Relaxed structures from a DFT study of these cases:
- a 2-atom Au cluster on bare Si(100), with buckled dimers (p(2×2))
- a single Au adatom on bare Si(100), with buckled dimers (p(2×2))
- a 3-atom Au cluster on bare Si(100), with buckled dimers (p(2×2))
- a 4-atom Au cluster on bare Si(100), with buckled dimers (p(2×2))
- a 5-atom Au cluster on bare Si(100), with buckled dimers (p(2×2))
- a 6-atom Au cluster on bare Si(100), with buckled dimers (p(2×2))

They can include metastable forms and reference structures, such as a clean host or a free molecule. Learned potentials proposed many of the starting structures, and made any amorphous part.

A slab (Au3H16Si56, net moment 1 μB), relaxed in r2SCAN+rVV10 with the first 32 atoms held:
75
Lattice="10.8715 0 0 0 10.8715 0 0 0 27.7" pbc="T T F"
H 0.814 0.798 2.007
H 6.227 0.815 2
H 1.92 1.904 2.007
H 7.338 1.927 2
H 3.515 3.532 2.007
H 8.969 3.509 2
H 4.622 4.638 2.007
H 10.08 4.621 2
H 6.25 6.233 2.007
H 0.791 6.251 2
H 7.356 7.34 2.007
H 1.903 7.362 2
H 3.533 8.945 2
H 8.951 8.968 2.007
H 4.644 10.056 2
H 10.057 10.074 2.007
Si 0 0 2.928
Si 5.436 0 2.928
Si 2.718 2.718 2.928
Si 8.154 2.718 2.928
Si 0 5.436 2.928
Si 5.436 5.436 2.928
Si 2.718 8.154 2.928
Si 8.154 8.154 2.928
Si 4.077 1.359 4.287
Si 9.513 1.359 4.287
Si 1.359 4.077 4.287
Si 6.795 4.077 4.287
Si 4.077 6.795 4.287
Si 9.513 6.795 4.287
Si 1.359 9.513 4.287
Si 6.795 9.513 4.287
Si 8.143 0.011 5.645
Si 5.483 2.671 5.638
Si 10.836 2.755 5.645
Si 8.16 5.425 5.649
Si 2.702 5.452 5.638
Si 0.042 8.113 5.636
Si 5.399 8.19 5.645
Si 2.73 10.866 5.649
Si 1.34 1.376 6.928
Si 4.094 4.06 6.883
Si 6.779 6.815 6.927
Si 9.537 9.489 6.901
Si 6.812 1.341 7.099
Si 9.494 4.09 7.087
Si 1.373 6.781 7.092
Si 4.064 9.532 7.087
Si 10.841 0.017 8.238
Si 2.734 2.738 8.231
Si 5.417 5.421 8.23
Si 8.138 8.185 8.239
Si 8.179 2.704 8.498
Si 10.867 5.438 8.49
Si 2.716 8.158 8.49
Si 5.45 10.846 8.499
Si 4.066 1.463 9.725
Si 6.689 4.088 9.724
Si 9.477 6.904 9.749
Si 1.249 9.548 9.749
Si 9.607 1.286 9.762
Si 1.34 3.942 9.763
Si 4.212 6.812 9.762
Si 6.867 9.417 9.763
Si 1.989 0.745 10.496
Si 3.335 4.818 10.545
Si 7.408 6.163 10.496
Si 10.249 8.776 10.935
Si 8.544 10.481 11.049
Si 4.979 3.174 11.075
Si 0.389 2.28 11.169
Si 5.872 7.764 11.171
Au 7.737 0.425 13.019
Au 5.745 2.414 13.07
Au 6.77 1.424 15.243

A slab (Au3H16Si56, net moment 1 μB), relaxed in r2SCAN+rVV10 with the first 32 atoms held:
75
Lattice="10.8715 0 0 0 10.8715 0 0 0 27.7" pbc="T T F"
H 0.814 0.798 2.007
H 6.227 0.815 2
H 1.92 1.904 2.007
H 7.338 1.927 2
H 3.515 3.532 2.007
H 8.969 3.509 2
H 4.622 4.638 2.007
H 10.08 4.621 2
H 6.25 6.233 2.007
H 0.791 6.251 2
H 7.356 7.34 2.007
H 1.903 7.362 2
H 3.533 8.945 2
H 8.951 8.968 2.007
H 4.644 10.056 2
H 10.057 10.074 2.007
Si 0 0 2.928
Si 5.436 0 2.928
Si 2.718 2.718 2.928
Si 8.154 2.718 2.928
Si 0 5.436 2.928
Si 5.436 5.436 2.928
Si 2.718 8.154 2.928
Si 8.154 8.154 2.928
Si 4.077 1.359 4.287
Si 9.513 1.359 4.287
Si 1.359 4.077 4.287
Si 6.795 4.077 4.287
Si 4.077 6.795 4.287
Si 9.513 6.795 4.287
Si 1.359 9.513 4.287
Si 6.795 9.513 4.287
Si 8.14 0.018 5.637
Si 5.479 2.679 5.639
Si 10.835 2.746 5.65
Si 2.713 5.447 5.64
Si 8.165 5.422 5.646
Si 0.038 8.116 5.638
Si 5.394 8.194 5.646
Si 2.727 10.862 5.651
Si 1.338 1.364 6.936
Si 4.099 4.058 6.906
Si 6.772 6.809 6.912
Si 9.531 9.507 6.896
Si 6.812 1.347 7.088
Si 9.494 4.085 7.09
Si 1.382 6.78 7.078
Si 4.061 9.534 7.099
Si 2.723 2.723 8.242
Si 5.442 5.424 8.244
Si 8.138 8.182 8.197
Si 10.849 10.864 8.262
Si 5.422 0.026 8.498
Si 8.157 2.707 8.503
Si 0.02 5.428 8.468
Si 2.703 8.162 8.498
Si 4.14 6.742 9.749
Si 9.512 6.935 9.651
Si 6.873 9.472 9.711
Si 9.637 1.337 9.76
Si 4.087 1.527 9.783
Si 1.35 3.937 9.768
Si 6.638 4.04 9.761
Si 1.256 9.546 9.788
Si 2.016 0.756 10.503
Si 3.411 4.68 10.527
Si 7.562 6.03 10.527
Si 5.946 7.677 10.912
Si 8.682 10.387 10.866
Si 10.33 8.668 11.058
Si 0.412 2.293 11.195
Si 5.021 3.144 11.265
Au 7.154 6.872 12.796
Au 9.978 7.529 13.004
Au 8.727 5.876 14.616

A slab (Au3H16Si56, net moment 1 μB), relaxed in r2SCAN+rVV10 with the first 32 atoms held:
75
Lattice="10.8715 0 0 0 10.8715 0 0 0 27.7" pbc="T T F"
H 0.814 0.798 2.007
H 6.227 0.815 2
H 1.92 1.904 2.007
H 7.338 1.927 2
H 3.515 3.532 2.007
H 8.969 3.509 2
H 4.622 4.638 2.007
H 10.08 4.621 2
H 6.25 6.233 2.007
H 0.791 6.251 2
H 7.356 7.34 2.007
H 1.903 7.362 2
H 3.533 8.945 2
H 8.951 8.968 2.007
H 4.644 10.056 2
H 10.057 10.074 2.007
Si 0 0 2.928
Si 5.436 0 2.928
Si 2.718 2.718 2.928
Si 8.154 2.718 2.928
Si 0 5.436 2.928
Si 5.436 5.436 2.928
Si 2.718 8.154 2.928
Si 8.154 8.154 2.928
Si 4.077 1.359 4.287
Si 9.513 1.359 4.287
Si 1.359 4.077 4.287
Si 6.795 4.077 4.287
Si 4.077 6.795 4.287
Si 9.513 6.795 4.287
Si 1.359 9.513 4.287
Si 6.795 9.513 4.287
Si 5.458 2.693 5.638
Si 10.82 2.765 5.64
Si 2.702 5.448 5.645
Si 8.164 5.417 5.641
Si 0.028 8.138 5.645
Si 5.401 8.175 5.638
Si 2.729 10.862 5.644
Si 8.174 0.007 5.651
Si 1.32 1.377 6.898
Si 4.063 4.052 6.934
Si 6.778 6.791 6.916
Si 6.836 1.371 7.04
Si 9.574 9.53 6.975
Si 9.493 4.099 7.1
Si 1.347 6.779 7.064
Si 4.062 9.508 7.07
Si 2.658 2.713 8.242
Si 8.182 8.127 8.216
Si 0.079 0.029 8.333
Si 5.452 5.382 8.254
Si 5.491 10.869 8.382
Si 8.146 2.725 8.499
Si 10.836 5.479 8.498
Si 2.688 8.133 8.457
Si 4.059 1.417 9.58
Si 4.158 6.747 9.694
Si 6.833 9.399 9.664
Si 9.624 1.378 9.785
Si 1.277 3.96 9.766
Si 6.737 4.15 9.81
Si 9.439 6.931 9.792
Si 1.292 9.506 9.808
Si 3.325 4.739 10.512
Si 8.88 10.16 10.487
Si 4.972 3.104 10.99
Si 7.593 6.026 10.958
Si 5.843 7.739 11.031
Si 2.865 10.839 10.993
Si 10.438 8.592 11.158
Si 10.844 2.716 11.307
Au 4.533 9.462 12.087
Au 1.605 1.43 12.345
Au 4.49 1.355 12.501

A slab (Au3H16Si56, net moment 1 μB), relaxed in PBEsol with the first 32 atoms held:
75
Lattice="10.8715 0 0 0 10.8715 0 0 0 27.7" pbc="T T F"
H 0.814 0.798 2.007
H 6.227 0.815 2
H 1.92 1.904 2.007
H 7.338 1.927 2
H 3.515 3.532 2.007
H 8.969 3.509 2
H 4.622 4.638 2.007
H 10.08 4.621 2
H 6.25 6.233 2.007
H 0.791 6.251 2
H 7.356 7.34 2.007
H 1.903 7.362 2
H 3.533 8.945 2
H 8.951 8.968 2.007
H 4.644 10.056 2
H 10.057 10.074 2.007
Si 0 0 2.928
Si 5.436 0 2.928
Si 2.718 2.718 2.928
Si 8.154 2.718 2.928
Si 0 5.436 2.928
Si 5.436 5.436 2.928
Si 2.718 8.154 2.928
Si 8.154 8.154 2.928
Si 4.077 1.359 4.287
Si 9.513 1.359 4.287
Si 1.359 4.077 4.287
Si 6.795 4.077 4.287
Si 4.077 6.795 4.287
Si 9.513 6.795 4.287
Si 1.359 9.513 4.287
Si 6.795 9.513 4.287
Si 8.125 0.031 5.643
Si 5.464 2.689 5.639
Si 10.841 2.732 5.646
Si 8.166 5.423 5.628
Si 2.72 5.454 5.647
Si 0.04 8.128 5.633
Si 5.388 8.197 5.639
Si 2.727 10.85 5.642
Si 1.34 1.333 6.934
Si 4.1 4.062 6.931
Si 6.758 6.794 6.888
Si 9.518 9.513 6.89
Si 6.766 1.341 7.095
Si 9.486 4.074 7.051
Si 1.413 6.83 7.068
Si 4.069 9.545 7.096
Si 2.733 2.683 8.218
Si 8.126 8.168 8.167
Si 5.466 5.428 8.259
Si -0.001 10.804 8.28
Si 0.033 5.434 8.354
Si 5.387 0.028 8.545
Si 8.097 2.726 8.458
Si 2.762 8.198 8.527
Si 9.48 6.861 9.519
Si 1.433 4.023 9.584
Si 9.596 1.382 9.685
Si 4.223 6.755 9.737
Si 6.817 9.395 9.747
Si 3.951 1.472 9.842
Si 6.718 4.135 9.783
Si 1.346 9.627 9.828
Si 8.861 10.206 10.475
Si 4.809 3.363 10.943
Si 3.079 5.07 10.89
Si 6.162 7.455 10.913
Si 10.474 8.491 10.93
Si 2.039 0.7 10.994
Si 0.331 2.49 10.982
Si 7.979 5.757 10.97
Au 9.768 4.155 11.945
Au 1.424 6.133 12.119
Au 9.706 6.837 12.451

A slab (Au3H16Si56, net moment 1 μB), relaxed in rev-vdW-DF2 with the first 32 atoms held:
75
Lattice="10.8715 0 0 0 10.8715 0 0 0 27.7" pbc="T T F"
H 0.814 0.798 2.007
H 6.227 0.815 2
H 1.92 1.904 2.007
H 7.338 1.927 2
H 3.515 3.532 2.007
H 8.969 3.509 2
H 4.622 4.638 2.007
H 10.08 4.621 2
H 6.25 6.233 2.007
H 0.791 6.251 2
H 7.356 7.34 2.007
H 1.903 7.362 2
H 3.533 8.945 2
H 8.951 8.968 2.007
H 4.644 10.056 2
H 10.057 10.074 2.007
Si 0 0 2.928
Si 5.436 0 2.928
Si 2.718 2.718 2.928
Si 8.154 2.718 2.928
Si 0 5.436 2.928
Si 5.436 5.436 2.928
Si 2.718 8.154 2.928
Si 8.154 8.154 2.928
Si 4.077 1.359 4.287
Si 9.513 1.359 4.287
Si 1.359 4.077 4.287
Si 6.795 4.077 4.287
Si 4.077 6.795 4.287
Si 9.513 6.795 4.287
Si 1.359 9.513 4.287
Si 6.795 9.513 4.287
Si 8.168 5.423 5.643
Si 0.037 8.127 5.649
Si 8.128 0.028 5.655
Si 5.462 2.69 5.652
Si 10.844 2.731 5.659
Si 2.72 5.453 5.661
Si 5.391 8.194 5.652
Si 2.729 10.85 5.655
Si 6.762 6.795 6.915
Si 9.518 9.514 6.92
Si 1.349 1.34 6.96
Si 4.1 4.063 6.958
Si 6.77 1.341 7.114
Si 9.494 4.077 7.078
Si 1.406 6.821 7.095
Si 4.067 9.537 7.118
Si 8.13 8.164 8.209
Si 2.732 2.693 8.264
Si 5.47 5.426 8.291
Si 0.011 10.805 8.307
Si 0.033 5.433 8.412
Si 8.106 2.725 8.489
Si 5.389 0.022 8.571
Si 2.76 8.184 8.561
Si 9.471 6.861 9.588
Si 9.6 1.373 9.724
Si 1.429 4.013 9.661
Si 6.733 4.138 9.823
Si 4.22 6.74 9.784
Si 6.802 9.385 9.798
Si 3.962 1.467 9.882
Si 1.346 9.617 9.874
Si 8.82 10.229 10.573
Si 4.859 3.326 11.034
Si 3.105 5.04 10.963
Si 6.119 7.475 11.027
Si 10.451 8.516 10.992
Si 2.075 0.663 11.083
Si 0.332 2.462 11.06
Si 7.969 5.764 11.053
Au 9.716 4.098 12.052
Au 1.605 6.149 12.353
Au 9.808 6.819 12.543

A slab (Au3H16Si56), relaxed in PBEsol with the first 32 atoms held:
75
Lattice="10.8715 0 0 0 10.8715 0 0 0 27.7" pbc="T T F"
H 0.814 0.798 2.007
H 6.227 0.815 2
H 1.92 1.904 2.007
H 7.338 1.927 2
H 3.515 3.532 2.007
H 8.969 3.509 2
H 4.622 4.638 2.007
H 10.08 4.621 2
H 6.25 6.233 2.007
H 0.791 6.251 2
H 7.356 7.34 2.007
H 1.903 7.362 2
H 3.533 8.945 2
H 8.951 8.968 2.007
H 4.644 10.056 2
H 10.057 10.074 2.007
Si 0 0 2.928
Si 5.436 0 2.928
Si 2.718 2.718 2.928
Si 8.154 2.718 2.928
Si 0 5.436 2.928
Si 5.436 5.436 2.928
Si 2.718 8.154 2.928
Si 8.154 8.154 2.928
Si 4.077 1.359 4.287
Si 9.513 1.359 4.287
Si 1.359 4.077 4.287
Si 6.795 4.077 4.287
Si 4.077 6.795 4.287
Si 9.513 6.795 4.287
Si 1.359 9.513 4.287
Si 6.795 9.513 4.287
Si 8.141 0.018 5.631
Si 5.474 2.686 5.636
Si 10.838 2.742 5.649
Si 2.717 5.443 5.635
Si 8.163 5.428 5.637
Si 0.04 8.116 5.633
Si 5.399 8.191 5.642
Si 2.716 10.865 5.646
Si 4.104 4.069 6.917
Si 6.771 6.801 6.919
Si 9.526 9.502 6.891
Si 1.336 1.362 6.953
Si 6.818 1.353 7.067
Si 9.495 4.094 7.066
Si 1.385 6.776 7.061
Si 4.056 9.536 7.073
Si 2.728 2.725 8.239
Si 8.152 8.169 8.193
Si 5.443 5.431 8.258
Si 10.845 10.837 8.273
Si 5.404 0.048 8.448
Si 0.028 5.418 8.442
Si 8.143 2.738 8.468
Si 2.714 8.156 8.463
Si 9.523 6.909 9.639
Si 9.672 1.439 9.734
Si 1.347 3.926 9.741
Si 4.126 6.742 9.736
Si 6.811 9.466 9.658
Si 4.114 1.547 9.763
Si 6.634 4.041 9.76
Si 1.295 9.537 9.761
Si 2.036 0.768 10.385
Si 3.423 4.66 10.429
Si 8.81 10.303 10.404
Si 7.538 6.051 10.468
Si 5.919 7.692 10.913
Si 10.372 8.648 11.012
Si 0.461 2.284 11.212
Si 5.017 3.155 11.275
Au 7.157 6.971 12.776
Au 9.842 7.779 13.052
Au 8.612 6.335 14.84

A slab (Au3H16Si56, net moment 1 μB), relaxed in rev-vdW-DF2 with the first 32 atoms held:
75
Lattice="10.8715 0 0 0 10.8715 0 0 0 27.7" pbc="T T F"
H 0.814 0.798 2.007
H 6.227 0.815 2
H 1.92 1.904 2.007
H 7.338 1.927 2
H 3.515 3.532 2.007
H 8.969 3.509 2
H 4.622 4.638 2.007
H 10.08 4.621 2
H 6.25 6.233 2.007
H 0.791 6.251 2
H 7.356 7.34 2.007
H 1.903 7.362 2
H 3.533 8.945 2
H 8.951 8.968 2.007
H 4.644 10.056 2
H 10.057 10.074 2.007
Si 0 0 2.928
Si 5.436 0 2.928
Si 2.718 2.718 2.928
Si 8.154 2.718 2.928
Si 0 5.436 2.928
Si 5.436 5.436 2.928
Si 2.718 8.154 2.928
Si 8.154 8.154 2.928
Si 4.077 1.359 4.287
Si 9.513 1.359 4.287
Si 1.359 4.077 4.287
Si 6.795 4.077 4.287
Si 4.077 6.795 4.287
Si 9.513 6.795 4.287
Si 1.359 9.513 4.287
Si 6.795 9.513 4.287
Si 8.14 0.018 5.646
Si 5.477 2.68 5.649
Si 2.714 5.446 5.649
Si 0.037 8.118 5.65
Si 10.837 2.744 5.661
Si 8.165 5.423 5.654
Si 5.396 8.191 5.656
Si 2.727 10.862 5.66
Si 4.097 4.06 6.929
Si 6.773 6.806 6.935
Si 9.529 9.51 6.918
Si 1.34 1.362 6.961
Si 6.813 1.348 7.102
Si 9.494 4.085 7.104
Si 1.382 6.78 7.093
Si 4.062 9.533 7.113
Si 8.139 8.182 8.228
Si 2.723 2.724 8.274
Si 5.442 5.423 8.276
Si 10.849 10.861 8.297
Si 5.419 0.028 8.518
Si 8.156 2.709 8.524
Si 0.021 5.425 8.489
Si 2.706 8.162 8.519
Si 9.518 6.933 9.684
Si 6.869 9.478 9.742
Si 9.642 1.352 9.796
Si 4.096 1.531 9.821
Si 1.343 3.933 9.806
Si 6.633 4.03 9.799
Si 4.137 6.741 9.784
Si 1.265 9.544 9.825
Si 2.019 0.763 10.546
Si 3.409 4.676 10.579
Si 7.557 6.03 10.555
Si 8.683 10.394 10.895
Si 5.933 7.692 10.966
Si 10.332 8.668 11.099
Si 0.4 2.306 11.275
Si 5.034 3.13 11.345
Au 7.142 6.866 12.859
Au 10.002 7.528 13.066
Au 8.742 5.838 14.679

A slab (Au4H16Si56), relaxed in r2SCAN+rVV10 with the first 32 atoms held:
76
Lattice="10.8715 0 0 0 10.8715 0 0 0 27.7" pbc="T T F"
H 0.814 0.798 2.007
H 6.227 0.815 2
H 1.92 1.904 2.007
H 7.338 1.927 2
H 3.515 3.532 2.007
H 8.969 3.509 2
H 4.622 4.638 2.007
H 10.08 4.621 2
H 6.25 6.233 2.007
H 0.791 6.251 2
H 7.356 7.34 2.007
H 1.903 7.362 2
H 3.533 8.945 2
H 8.951 8.968 2.007
H 4.644 10.056 2
H 10.057 10.074 2.007
Si 0 0 2.928
Si 5.436 0 2.928
Si 2.718 2.718 2.928
Si 8.154 2.718 2.928
Si 0 5.436 2.928
Si 5.436 5.436 2.928
Si 2.718 8.154 2.928
Si 8.154 8.154 2.928
Si 4.077 1.359 4.287
Si 9.513 1.359 4.287
Si 1.359 4.077 4.287
Si 6.795 4.077 4.287
Si 4.077 6.795 4.287
Si 9.513 6.795 4.287
Si 1.359 9.513 4.287
Si 6.795 9.513 4.287
Si 8.152 0.004 5.648
Si 5.464 2.684 5.645
Si 10.84 2.751 5.64
Si 8.169 5.432 5.644
Si 2.698 5.451 5.644
Si 5.4 8.188 5.642
Si 0.041 8.118 5.657
Si 2.73 10.853 5.663
Si 1.327 1.364 6.929
Si 4.077 4.068 6.911
Si 6.777 6.816 6.909
Si 9.507 9.474 6.936
Si 6.802 1.331 7.068
Si 9.532 4.117 7.069
Si 1.387 6.787 7.104
Si 4.065 9.503 7.104
Si 2.69 2.73 8.243
Si 5.423 5.448 8.208
Si 8.158 8.114 8.264
Si 0.032 10.796 8.271
Si 8.136 2.751 8.405
Si 0.019 5.459 8.516
Si 2.74 8.136 8.546
Si 5.455 10.836 8.491
Si 9.688 1.45 9.6
Si 6.715 4.157 9.639
Si 4.054 1.44 9.699
Si 1.463 4.044 9.768
Si 4.206 6.712 9.784
Si 9.487 6.902 9.761
Si 6.879 9.418 9.773
Si 1.216 9.455 9.842
Si 2.029 0.652 10.517
Si 8.826 10.243 10.77
Si 3.323 4.873 10.947
Si 5.034 3.156 10.978
Si 7.804 5.779 10.97
Si 6.09 7.522 10.953
Si 0.487 2.353 11.086
Si 10.404 8.538 11.236
Au 9.176 1.472 11.971
Au 6.407 2.35 12.641
Au 8.473 4.319 12.641
Au 8.486 2.166 14.368

A slab (Au4H16Si56), relaxed in r2SCAN+rVV10 with the first 32 atoms held:
76
Lattice="10.8715 0 0 0 10.8715 0 0 0 27.7" pbc="T T F"
H 0.814 0.798 2.007
H 6.227 0.815 2
H 1.92 1.904 2.007
H 7.338 1.927 2
H 3.515 3.532 2.007
H 8.969 3.509 2
H 4.622 4.638 2.007
H 10.08 4.621 2
H 6.25 6.233 2.007
H 0.791 6.251 2
H 7.356 7.34 2.007
H 1.903 7.362 2
H 3.533 8.945 2
H 8.951 8.968 2.007
H 4.644 10.056 2
H 10.057 10.074 2.007
Si 0 0 2.928
Si 5.436 0 2.928
Si 2.718 2.718 2.928
Si 8.154 2.718 2.928
Si 0 5.436 2.928
Si 5.436 5.436 2.928
Si 2.718 8.154 2.928
Si 8.154 8.154 2.928
Si 4.077 1.359 4.287
Si 9.513 1.359 4.287
Si 1.359 4.077 4.287
Si 6.795 4.077 4.287
Si 4.077 6.795 4.287
Si 9.513 6.795 4.287
Si 1.359 9.513 4.287
Si 6.795 9.513 4.287
Si 8.151 0.022 5.646
Si 5.479 2.685 5.644
Si 10.817 2.742 5.633
Si 2.705 5.472 5.629
Si 0.035 8.14 5.648
Si 2.739 10.84 5.645
Si 8.152 5.417 5.652
Si 5.41 8.168 5.651
Si 1.323 1.348 6.883
Si 4.111 4.106 6.88
Si 9.543 9.538 6.941
Si 6.763 6.779 6.959
Si 6.813 1.337 7.096
Si 9.454 4.045 7.081
Si 1.392 6.817 7.075
Si 4.096 9.516 7.096
Si 2.724 2.724 8.085
Si 8.17 8.161 8.218
Si 5.426 5.393 8.316
Si 0.049 10.87 8.313
Si 10.847 5.435 8.36
Si 2.774 8.166 8.519
Si 5.47 10.859 8.512
Si 8.098 2.684 8.562
Si 1.41 4.003 9.501
Si 3.976 1.491 9.587
Si 9.455 6.837 9.619
Si 9.57 1.271 9.835
Si 4.173 6.722 9.803
Si 6.873 9.371 9.83
Si 1.35 9.569 9.805
Si 6.659 4.099 9.871
Si 8.956 10.031 10.677
Si 2.256 0.614 10.924
Si 0.534 2.299 10.881
Si 4.657 3.287 10.992
Si 2.917 5.072 10.961
Si 7.868 5.767 11
Si 6.094 7.469 10.99
Si 10.654 8.307 11.034
Au 1.151 6.531 12.002
Au 9.593 4.735 12.186
Au 3.495 1.899 12.613
Au 1.241 3.774 12.599

A slab (Au4H16Si56), relaxed in r2SCAN+rVV10 with the first 32 atoms held:
76
Lattice="10.8715 0 0 0 10.8715 0 0 0 27.7" pbc="T T F"
H 0.814 0.798 2.007
H 6.227 0.815 2
H 1.92 1.904 2.007
H 7.338 1.927 2
H 3.515 3.532 2.007
H 8.969 3.509 2
H 4.622 4.638 2.007
H 10.08 4.621 2
H 6.25 6.233 2.007
H 0.791 6.251 2
H 7.356 7.34 2.007
H 1.903 7.362 2
H 3.533 8.945 2
H 8.951 8.968 2.007
H 4.644 10.056 2
H 10.057 10.074 2.007
Si 0 0 2.928
Si 5.436 0 2.928
Si 2.718 2.718 2.928
Si 8.154 2.718 2.928
Si 0 5.436 2.928
Si 5.436 5.436 2.928
Si 2.718 8.154 2.928
Si 8.154 8.154 2.928
Si 4.077 1.359 4.287
Si 9.513 1.359 4.287
Si 1.359 4.077 4.287
Si 6.795 4.077 4.287
Si 4.077 6.795 4.287
Si 9.513 6.795 4.287
Si 1.359 9.513 4.287
Si 6.795 9.513 4.287
Si 8.145 0.011 5.643
Si 5.464 2.685 5.636
Si 10.844 2.761 5.646
Si 8.17 5.429 5.65
Si 2.691 5.452 5.645
Si 0.035 8.116 5.639
Si 5.402 8.183 5.645
Si 2.737 10.853 5.642
Si 1.353 1.364 6.91
Si 4.069 4.06 6.907
Si 6.78 6.811 6.928
Si 9.519 9.477 6.913
Si 6.808 1.355 7.067
Si 9.538 4.128 7.093
Si 1.362 6.787 7.098
Si 4.046 9.5 7.091
Si 10.862 0.001 8.208
Si 5.425 5.41 8.219
Si 2.709 2.712 8.259
Si 8.156 8.145 8.261
Si 8.172 2.75 8.422
Si 5.436 10.841 8.44
Si 2.695 8.131 8.528
Si 0.016 5.496 8.558
Si 9.588 1.317 9.629
Si 4.111 1.445 9.72
Si 6.75 4.16 9.655
Si 6.879 9.475 9.708
Si 1.451 4.017 9.803
Si 4.175 6.718 9.795
Si 9.423 6.93 9.827
Si 1.205 9.535 9.793
Si 2.087 0.661 10.544
Si 3.558 4.638 10.686
Si 6.044 7.609 10.878
Si 0.408 2.273 11.001
Si 7.689 5.859 11.019
Si 10.124 8.902 10.987
Si 8.379 10.727 11.021
Si 5.321 2.941 11.104
Au 7.094 1.571 12.158
Au 9.994 2.506 12.877
Au 8.005 4.52 12.853
Au 8.021 2.554 14.63

A slab (Au4H16Si56), relaxed in r2SCAN+rVV10 with the first 32 atoms held:
76
Lattice="10.8715 0 0 0 10.8715 0 0 0 27.7" pbc="T T F"
H 0.814 0.798 2.007
H 6.227 0.815 2
H 1.92 1.904 2.007
H 7.338 1.927 2
H 3.515 3.532 2.007
H 8.969 3.509 2
H 4.622 4.638 2.007
H 10.08 4.621 2
H 6.25 6.233 2.007
H 0.791 6.251 2
H 7.356 7.34 2.007
H 1.903 7.362 2
H 3.533 8.945 2
H 8.951 8.968 2.007
H 4.644 10.056 2
H 10.057 10.074 2.007
Si 0 0 2.928
Si 5.436 0 2.928
Si 2.718 2.718 2.928
Si 8.154 2.718 2.928
Si 0 5.436 2.928
Si 5.436 5.436 2.928
Si 2.718 8.154 2.928
Si 8.154 8.154 2.928
Si 4.077 1.359 4.287
Si 9.513 1.359 4.287
Si 1.359 4.077 4.287
Si 6.795 4.077 4.287
Si 4.077 6.795 4.287
Si 9.513 6.795 4.287
Si 1.359 9.513 4.287
Si 6.795 9.513 4.287
Si 8.143 0.011 5.649
Si 5.47 2.679 5.643
Si 10.833 2.76 5.642
Si 2.699 5.442 5.647
Si 8.166 5.427 5.646
Si 0.031 8.122 5.641
Si 5.404 8.193 5.643
Si 2.74 10.855 5.638
Si 1.348 1.364 6.892
Si 4.082 4.052 6.919
Si 6.784 6.819 6.917
Si 9.515 9.48 6.926
Si 6.81 1.349 7.088
Si 9.501 4.099 7.093
Si 1.368 6.788 7.08
Si 4.072 9.532 7.091
Si 10.859 0.02 8.206
Si 5.445 5.42 8.216
Si 2.701 2.691 8.251
Si 8.149 8.146 8.272
Si 8.144 2.732 8.482
Si 10.863 5.475 8.494
Si 2.724 8.15 8.48
Si 5.449 10.862 8.5
Si 9.587 1.295 9.683
Si 1.391 4.011 9.728
Si 6.696 4.151 9.712
Si 4.193 6.769 9.745
Si 1.261 9.549 9.729
Si 4.126 1.502 9.783
Si 9.428 6.871 9.784
Si 6.881 9.449 9.765
Si 2.113 0.671 10.546
Si 3.476 4.699 10.505
Si 6.034 7.591 10.937
Si 10.273 8.753 10.927
Si 0.426 2.289 10.999
Si 7.697 5.841 11.024
Si 8.588 10.486 11.019
Si 5.098 3.163 11.18
Au 8.169 0.835 12.911
Au 8.103 4.532 12.864
Au 10.256 2.711 12.983
Au 8.287 2.73 14.812

A slab (Au4H16Si56), relaxed in r2SCAN+rVV10 with the first 32 atoms held:
76
Lattice="10.8715 0 0 0 10.8715 0 0 0 27.7" pbc="T T F"
H 0.814 0.798 2.007
H 6.227 0.815 2
H 1.92 1.904 2.007
H 7.338 1.927 2
H 3.515 3.532 2.007
H 8.969 3.509 2
H 4.622 4.638 2.007
H 10.08 4.621 2
H 6.25 6.233 2.007
H 0.791 6.251 2
H 7.356 7.34 2.007
H 1.903 7.362 2
H 3.533 8.945 2
H 8.951 8.968 2.007
H 4.644 10.056 2
H 10.057 10.074 2.007
Si 0 0 2.928
Si 5.436 0 2.928
Si 2.718 2.718 2.928
Si 8.154 2.718 2.928
Si 0 5.436 2.928
Si 5.436 5.436 2.928
Si 2.718 8.154 2.928
Si 8.154 8.154 2.928
Si 4.077 1.359 4.287
Si 9.513 1.359 4.287
Si 1.359 4.077 4.287
Si 6.795 4.077 4.287
Si 4.077 6.795 4.287
Si 9.513 6.795 4.287
Si 1.359 9.513 4.287
Si 6.795 9.513 4.287
Si 8.141 0.025 5.634
Si 5.481 2.679 5.649
Si 10.854 2.739 5.635
Si 2.709 5.445 5.643
Si 8.137 5.424 5.649
Si 0.03 8.137 5.642
Si 5.41 8.166 5.639
Si 2.736 10.86 5.649
Si 1.376 1.387 6.941
Si 4.107 4.066 6.922
Si 9.517 9.528 6.915
Si 9.479 4.056 7.035
Si 6.73 6.771 6.966
Si 6.817 1.338 7.097
Si 1.381 6.798 7.061
Si 4.096 9.522 7.061
Si 8.122 8.173 8.191
Si 10.862 0.049 8.255
Si 2.77 2.723 8.275
Si 5.377 5.398 8.343
Si 10.819 5.446 8.363
Si 8.164 2.704 8.495
Si 2.761 8.167 8.455
Si 5.475 10.824 8.494
Si 1.371 4.05 9.597
Si 9.438 6.896 9.593
Si 1.3 9.561 9.685
Si 9.565 1.275 9.808
Si 4.186 1.473 9.782
Si 6.736 4.105 9.766
Si 4.114 6.761 9.822
Si 6.895 9.393 9.788
Si 2.14 0.689 10.514
Si 7.786 5.869 10.923
Si 0.473 2.322 10.952
Si 6.028 7.551 10.968
Si 10.487 8.519 10.959
Si 8.758 10.248 10.957
Si 2.533 5.483 11.064
Si 5.494 2.762 11.266
Au 0.747 6.747 12.127
Au 3.832 3.99 12.346
Au 9.264 4.914 12.418
Au 0.954 3.989 12.577
